Relaxed structures: P63/mmc MoSe2(0001) on Imma Ca3GeO(110)

8 cells of MoSe2(0001) on 2 of Ca3GeO(110), with [11-20] along [001]; the film is strained by +0.8% and +0.3% in the plane and +0.0% along its normal. The learned potential PET-MAD placed the film on the substrate, for up to three pairs of terminations. DFT then relaxed up to 6 Å on each side of the interface, with the rest of the substrate held and the rest of the film rigid, and the same atoms of each slab alone.

The interface (54 Ca, 18 Ge, 32 Mo, 18 O and 64 Se atoms), relaxed in r2SCAN+rVV10:
186
Lattice="-3.3475 5.7697 0 -9.9448 -5.7697 0 0 0 64" pbc="T T F"
Ca -2.88 3.487 7.193
Ca -8.518 -4.513 7.309
Ge -9.963 -1.896 7.259
Ca -7.123 -1.424 7.47
O -6.804 -3.586 8.496
O -3.251 1.999 8.667
Ca -3.367 -0.02 9.506
Ca -10 -0.093 9.574
Ca -11.312 -3.203 9.764
Ca -8.254 2.61 9.774
Ge -3.311 5.631 9.817
Ge -6.574 0.044 9.965
Ca -4.757 2.848 10.049
Ca -8.107 -2.813 10.156
O -6.659 3.83 11.092
O -9.931 -1.913 11.236
Ca -11.752 -1.048 12.376
Ca -5.073 -1.013 12.386
Ca -1.778 -0.712 12.479
Ca -8.447 -0.686 12.565
Ge -9.962 1.93 12.585
Ge -3.303 1.899 12.608
Ca -9.804 -3.76 12.652
Ca -6.505 2.01 12.652
O -9.941 -5.768 13.889
O -6.642 0.002 13.889
Ca -6.78 -2.005 15.126
Ca -3.481 3.764 15.126
Ge -9.953 -1.929 15.244
Ca -11.488 0.716 15.244
Ca -4.842 0.716 15.244
Ge -6.655 3.841 15.244
Ca -8.163 1.048 15.363
Ca -1.517 1.048 15.363
O -6.627 -3.845 16.599
O -3.328 1.925 16.599
Ca -8.438 -2.967 17.836
Ca -5.139 2.802 17.836
Ge -9.947 -5.761 17.954
Ca -11.759 -2.636 17.954
Ca -5.113 -2.636 17.954
Ge -6.648 0.009 17.954
Ca -9.822 0.086 18.073
Ca -3.175 0.086 18.073
O -9.959 -1.922 19.309
O -3.312 -1.922 19.309
Ca -10.096 -3.929 20.546
Ca -6.797 1.84 20.546
Ca -8.158 -1.208 20.664
Ge -9.971 1.917 20.664
Ge -3.325 1.917 20.664
Ca -4.859 4.562 20.664
Ca -11.48 -0.876 20.783
Ca -4.833 -0.876 20.783
O -9.943 -5.769 22.02
O -6.644 0.001 22.02
Ca -8.455 0.878 23.256
Ca -1.809 0.878 23.256
Ca -8.43 -4.56 23.375
Ge -9.964 -1.915 23.375
Ge -3.318 -1.915 23.375
Ca -5.131 1.21 23.375
Ca -6.492 -1.838 23.493
Ca -3.193 3.931 23.493
O -6.629 -3.846 24.73
O -3.33 1.924 24.73
Ca -10.045 -0.117 25.944
Ge -9.935 -5.744 25.977
Ca -3.534 -0.036 25.99
Ca -8.181 2.659 26.047
Ge -6.67 -0.02 26.051
Ca -8.216 -2.906 26.248
Ca -1.533 2.617 26.152
Ca -4.85 3.084 26.162
O -3.343 -1.905 27.393
O -9.955 -1.942 27.525
Ca -11.855 -0.9 28.513
Ca -5.189 -1.196 28.699
Ge -10.047 1.845 28.68
Ge -3.309 2.08 28.722
Ca -8.365 -0.708 28.78
Ca -1.928 -0.582 28.817
Ca -6.386 1.933 28.801
Ca -9.898 -3.845 29.23
O -6.625 0.006 29.884
O -3.412 5.621 29.933
Ge -6.706 3.754 31.166
Ca -3.677 3.879 31.233
Ca -9.181 2.132 31.471
Ca -5.435 0.419 31.606
Se -5.924 4.216 33.675
Se -9.149 -1.558 33.811
Se -5.838 -1.591 33.856
Se -10.855 1.317 33.878
Se -7.516 1.33 33.852
Se -0.852 1.319 33.859
Se -4.097 1.392 33.9
Se -2.514 4.213 33.915
Mo -10.746 -2.515 35.515
Mo -7.537 -2.513 35.512
Mo -9.184 0.32 35.509
Mo -2.483 0.263 35.507
Mo -12.498 0.376 35.525
Mo -5.825 0.374 35.479
Mo -7.407 3.313 35.49
Mo -4.314 3.338 35.505
Se -5.812 -1.552 37.124
Se -7.492 1.342 37.121
Se -4.165 1.351 37.111
Se -2.546 4.189 37.14
Se -9.142 -1.551 37.2
Se -10.826 1.329 37.162
Se -0.874 1.323 37.163
Se -5.873 4.222 37.258
Se -10.832 -2.524 40.382
Se -7.509 -2.524 40.382
Se -12.506 0.361 40.382
Se -9.183 0.361 40.382
Se -5.86 0.361 40.382
Se -2.537 0.361 40.382
Se -7.533 3.245 40.382
Se -4.21 3.245 40.382
Mo -9.173 -1.562 42.037
Mo -5.85 -1.562 42.037
Mo -10.847 1.323 42.037
Mo -7.524 1.323 42.037
Mo -4.201 1.323 42.037
Mo -0.878 1.323 42.037
Mo -5.875 4.208 42.037
Mo -2.551 4.208 42.037
Se -10.832 -2.523 43.692
Se -7.509 -2.523 43.692
Se -12.505 0.362 43.692
Se -9.182 0.362 43.692
Se -5.859 0.362 43.692
Se -2.536 0.362 43.692
Se -7.533 3.246 43.692
Se -4.21 3.246 43.692
Se -9.175 -1.572 46.945
Se -5.852 -1.572 46.945
Se -10.848 1.313 46.945
Se -7.525 1.313 46.945
Se -4.202 1.313 46.945
Se -0.879 1.313 46.945
Se -5.876 4.198 46.945
Se -2.553 4.198 46.945
Mo -10.834 -2.534 48.598
Mo -7.511 -2.534 48.598
Mo -12.507 0.351 48.598
Mo -9.184 0.351 48.598
Mo -5.861 0.351 48.598
Mo -2.538 0.351 48.598
Mo -7.535 3.236 48.598
Mo -4.212 3.236 48.598
Se -9.175 -1.573 50.251
Se -5.852 -1.573 50.251
Se -10.849 1.312 50.251
Se -7.526 1.312 50.251
Se -4.203 1.312 50.251
Se -0.879 1.312 50.251
Se -5.876 4.197 50.251
Se -2.553 4.197 50.251
Se -10.842 -2.53 53.538
Se -7.519 -2.53 53.538
Se -12.516 0.354 53.538
Se -9.193 0.354 53.538
Se -5.87 0.354 53.538
Se -2.546 0.354 53.538
Se -7.543 3.239 53.538
Se -4.22 3.239 53.538
Mo -9.184 -1.568 55.182
Mo -5.861 -1.568 55.182
Mo -10.857 1.317 55.182
Mo -7.534 1.317 55.182
Mo -4.211 1.317 55.182
Mo -0.888 1.317 55.182
Mo -5.885 4.202 55.182
Mo -2.562 4.202 55.182
Se -10.843 -2.53 56.832
Se -7.52 -2.53 56.832
Se -12.517 0.354 56.832
Se -9.194 0.354 56.832
Se -5.871 0.354 56.832
Se -2.548 0.354 56.832
Se -7.545 3.239 56.832
Se -4.221 3.239 56.832

The strained slab of P63/mmc MoSe2(0001) alone (32 Mo and 64 Se atoms), relaxed in r2SCAN+rVV10:
96
Lattice="-3.3475 5.7697 0 -9.9448 -5.7697 0 0 0 38.4" pbc="T T F"
Se -9.194 -1.544 7.702
Se -5.871 -1.543 7.702
Se -10.867 1.341 7.702
Se -7.545 1.341 7.702
Se -4.221 1.341 7.702
Se -0.898 1.341 7.702
Se -5.895 4.226 7.702
Se -2.572 4.226 7.702
Mo -10.853 -2.506 9.351
Mo -7.53 -2.506 9.351
Mo -12.527 0.379 9.351
Mo -9.203 0.379 9.351
Mo -5.88 0.379 9.351
Mo -2.557 0.379 9.351
Mo -7.554 3.264 9.351
Mo -4.231 3.264 9.351
Se -9.194 -1.544 11.002
Se -5.871 -1.544 11.002
Se -10.868 1.341 11.002
Se -7.545 1.341 11.002
Se -4.221 1.341 11.002
Se -0.898 1.341 11.002
Se -5.895 4.226 11.002
Se -2.572 4.226 11.002
Se -10.857 -2.521 14.273
Se -7.534 -2.52 14.273
Se -12.53 0.364 14.273
Se -9.207 0.364 14.273
Se -5.884 0.364 14.273
Se -2.561 0.364 14.273
Se -7.558 3.249 14.273
Se -4.235 3.249 14.273
Mo -9.198 -1.558 15.928
Mo -5.875 -1.558 15.928
Mo -10.872 1.326 15.928
Mo -7.549 1.326 15.928
Mo -4.226 1.326 15.928
Mo -0.903 1.327 15.928
Mo -5.899 4.211 15.928
Mo -2.576 4.211 15.928
Se -10.857 -2.519 17.582
Se -7.533 -2.519 17.582
Se -12.53 0.365 17.582
Se -9.207 0.365 17.582
Se -5.884 0.366 17.582
Se -2.561 0.365 17.582
Se -7.558 3.25 17.582
Se -4.235 3.25 17.582
Se -9.2 -1.568 20.835
Se -5.877 -1.568 20.835
Se -10.873 1.317 20.835
Se -7.55 1.317 20.835
Se -4.227 1.317 20.835
Se -0.904 1.317 20.835
Se -5.901 4.202 20.835
Se -2.578 4.202 20.835
Mo -10.858 -2.53 22.488
Mo -7.535 -2.53 22.488
Mo -12.532 0.355 22.488
Mo -9.209 0.355 22.488
Mo -5.886 0.355 22.488
Mo -2.563 0.355 22.488
Mo -7.56 3.24 22.488
Mo -4.237 3.24 22.488
Se -9.2 -1.569 24.141
Se -5.877 -1.569 24.141
Se -10.873 1.316 24.141
Se -7.55 1.316 24.141
Se -4.227 1.316 24.141
Se -0.904 1.316 24.141
Se -5.901 4.201 24.141
Se -2.578 4.201 24.141
Se -10.867 -2.527 27.428
Se -7.544 -2.527 27.428
Se -12.54 0.358 27.428
Se -9.217 0.358 27.428
Se -5.894 0.358 27.428
Se -2.571 0.358 27.428
Se -7.568 3.243 27.428
Se -4.245 3.243 27.428
Mo -9.208 -1.564 29.073
Mo -5.885 -1.564 29.073
Mo -10.882 1.321 29.073
Mo -7.559 1.321 29.073
Mo -4.236 1.321 29.073
Mo -0.913 1.321 29.073
Mo -5.91 4.206 29.073
Mo -2.587 4.206 29.073
Se -10.868 -2.526 30.722
Se -7.545 -2.527 30.722
Se -12.542 0.358 30.722
Se -9.219 0.358 30.722
Se -5.896 0.358 30.722
Se -2.573 0.358 30.722
Se -7.569 3.243 30.722
Se -4.246 3.243 30.722

The interface (54 Ca, 18 Ge, 32 Mo, 18 O and 64 Se atoms), relaxed in r2SCAN+rVV10:
186
Lattice="-3.3475 5.7697 0 -9.9448 -5.7697 0 0 0 61.44" pbc="T T F"
O -3.311 5.613 6.535
Ca -2.651 3.784 7.271
Ca -1.782 0.26 7.441
Ca -8.615 -4.565 7.471
Ca -8.481 0.918 7.552
Ca -5.13 1.256 7.643
Ge -9.687 -1.805 7.712
Ge -6.911 3.677 7.679
Ca -6.562 -1.841 7.818
O -3.294 1.864 8.732
O -6.657 -3.849 8.873
Ca -10.179 -0.079 10.146
Ca -11.454 -3.15 10.157
Ca -3.532 -0.044 10.191
Ge -6.633 0.027 10.257
Ca -8.189 2.637 10.316
Ca -4.834 3.106 10.252
Ge -3.358 5.761 10.298
Ca -8.207 -2.819 10.363
O -9.972 -1.925 11.624
O -3.315 -1.906 11.619
Ca -11.768 -1.043 12.825
Ca -5.122 -1.043 12.825
Ge -6.63 -3.837 12.944
Ca -8.443 -0.712 12.944
Ca -1.797 -0.712 12.944
Ge -3.332 1.933 12.944
Ca -9.804 -3.76 13.062
Ca -6.505 2.01 13.062
O -9.941 -5.768 14.299
O -6.642 0.002 14.299
Ca -6.78 -2.005 15.535
Ca -3.481 3.764 15.535
Ge -9.953 -1.929 15.654
Ca -11.488 0.716 15.654
Ca -4.842 0.716 15.654
Ge -6.655 3.841 15.654
Ca -8.163 1.048 15.772
Ca -1.517 1.048 15.772
O -6.627 -3.845 17.009
O -3.328 1.925 17.009
Ca -8.438 -2.967 18.245
Ca -5.139 2.802 18.245
Ge -9.947 -5.761 18.364
Ca -11.759 -2.636 18.364
Ca -5.113 -2.636 18.364
Ge -6.648 0.009 18.364
Ca -9.822 0.086 18.483
Ca -3.175 0.086 18.483
O -9.959 -1.922 19.719
O -3.312 -1.922 19.719
Ca -10.096 -3.929 20.956
Ca -6.797 1.84 20.956
Ca -8.158 -1.208 21.074
Ge -9.971 1.917 21.074
Ge -3.325 1.917 21.074
Ca -4.859 4.562 21.074
Ca -11.48 -0.876 21.193
Ca -4.833 -0.876 21.193
O -9.943 -5.769 22.429
O -6.644 0.001 22.429
Ca -8.455 0.878 23.666
Ca -1.809 0.878 23.666
Ca -8.43 -4.56 23.784
Ge -9.964 -1.915 23.784
Ge -3.318 -1.915 23.784
Ca -5.131 1.21 23.784
Ca -6.492 -1.838 23.903
Ca -3.193 3.931 23.903
O -6.646 -3.837 25.113
O -3.333 1.948 25.11
Ca -10.131 -0.038 26.422
Ge -6.66 0.016 26.36
Ca -11.477 -3.1 26.481
Ca -3.574 -0.024 26.476
Ca -8.171 2.644 26.505
Ca -4.881 3.076 26.533
Ge -9.945 -5.764 26.581
Ca -8.184 -2.721 26.569
O -9.989 -1.927 27.93
O -6.631 3.847 27.936
Ge -10.131 1.825 28.904
Ge -3.183 1.984 28.902
Ca -11.747 -1.095 29.172
Ca -9.78 -3.744 29.338
Ca -5.188 -1.454 29.326
Ca -1.882 -0.7 29.262
Ca -8.458 -0.621 29.28
Ca -6.14 1.858 29.284
O -6.578 -0.047 29.877
Se -3.329 3.887 31.843
Se -8.274 -4.793 31.892
Se -9.947 -1.89 31.875
Se -3.309 -1.918 31.874
Se -1.641 0.976 31.857
Se -6.627 -1.961 31.974
Se -8.331 0.998 31.96
Se -4.936 0.998 31.964
Mo -9.95 -3.86 33.563
Mo -11.657 -0.93 33.565
Mo -8.268 -0.934 33.588
Mo -4.973 -0.938 33.583
Mo -1.617 -0.934 33.551
Mo -9.971 1.924 33.624
Mo -6.641 1.925 33.586
Mo -3.285 1.973 33.57
Se -8.31 -4.806 35.243
Se -9.964 -1.911 35.186
Se -3.288 -1.9 35.202
Se -4.952 0.991 35.228
Se -1.65 0.97 35.22
Se -3.335 3.877 35.228
Se -6.62 -1.9 35.255
Se -8.286 0.969 35.26
Se -9.944 -3.824 38.464
Se -6.621 -3.824 38.464
Se -11.617 -0.939 38.464
Se -8.294 -0.939 38.464
Se -4.971 -0.939 38.464
Se -1.648 -0.939 38.464
Se -6.645 1.946 38.464
Se -3.322 1.946 38.464
Mo -8.279 -4.786 40.119
Mo -9.953 -1.901 40.119
Mo -6.63 -1.902 40.119
Mo -3.307 -1.901 40.119
Mo -8.304 0.983 40.119
Mo -4.981 0.983 40.119
Mo -1.657 0.983 40.119
Mo -3.331 3.868 40.119
Se -9.945 -3.824 41.774
Se -6.622 -3.824 41.774
Se -11.619 -0.939 41.774
Se -8.296 -0.939 41.774
Se -4.972 -0.939 41.774
Se -1.649 -0.939 41.774
Se -6.646 1.946 41.774
Se -3.323 1.946 41.774
Se -8.27 -4.79 45.026
Se -9.944 -1.905 45.026
Se -6.621 -1.905 45.026
Se -3.298 -1.905 45.026
Se -8.294 0.98 45.026
Se -4.971 0.98 45.026
Se -1.648 0.98 45.026
Se -3.322 3.865 45.026
Mo -9.935 -3.827 46.679
Mo -6.611 -3.827 46.679
Mo -11.608 -0.942 46.679
Mo -8.285 -0.942 46.679
Mo -4.962 -0.942 46.679
Mo -1.639 -0.942 46.679
Mo -6.636 1.942 46.679
Mo -3.313 1.942 46.679
Se -8.269 -4.79 48.333
Se -9.943 -1.905 48.333
Se -6.62 -1.905 48.333
Se -3.297 -1.905 48.333
Se -8.294 0.98 48.333
Se -4.971 0.98 48.333
Se -1.647 0.98 48.333
Se -3.321 3.864 48.333
Se -9.934 -3.818 51.619
Se -6.611 -3.818 51.619
Se -11.607 -0.933 51.619
Se -8.284 -0.933 51.619
Se -4.961 -0.933 51.619
Se -1.638 -0.933 51.619
Se -6.635 1.951 51.619
Se -3.312 1.951 51.619
Mo -8.269 -4.78 53.264
Mo -9.943 -1.895 53.264
Mo -6.62 -1.895 53.264
Mo -3.297 -1.895 53.264
Mo -8.294 0.99 53.264
Mo -4.971 0.99 53.264
Mo -1.647 0.99 53.264
Mo -3.321 3.874 53.264
Se -9.933 -3.817 54.913
Se -6.61 -3.817 54.913
Se -11.607 -0.932 54.913
Se -8.284 -0.932 54.913
Se -4.961 -0.932 54.913
Se -1.637 -0.932 54.913
Se -6.634 1.953 54.913
Se -3.311 1.953 54.913
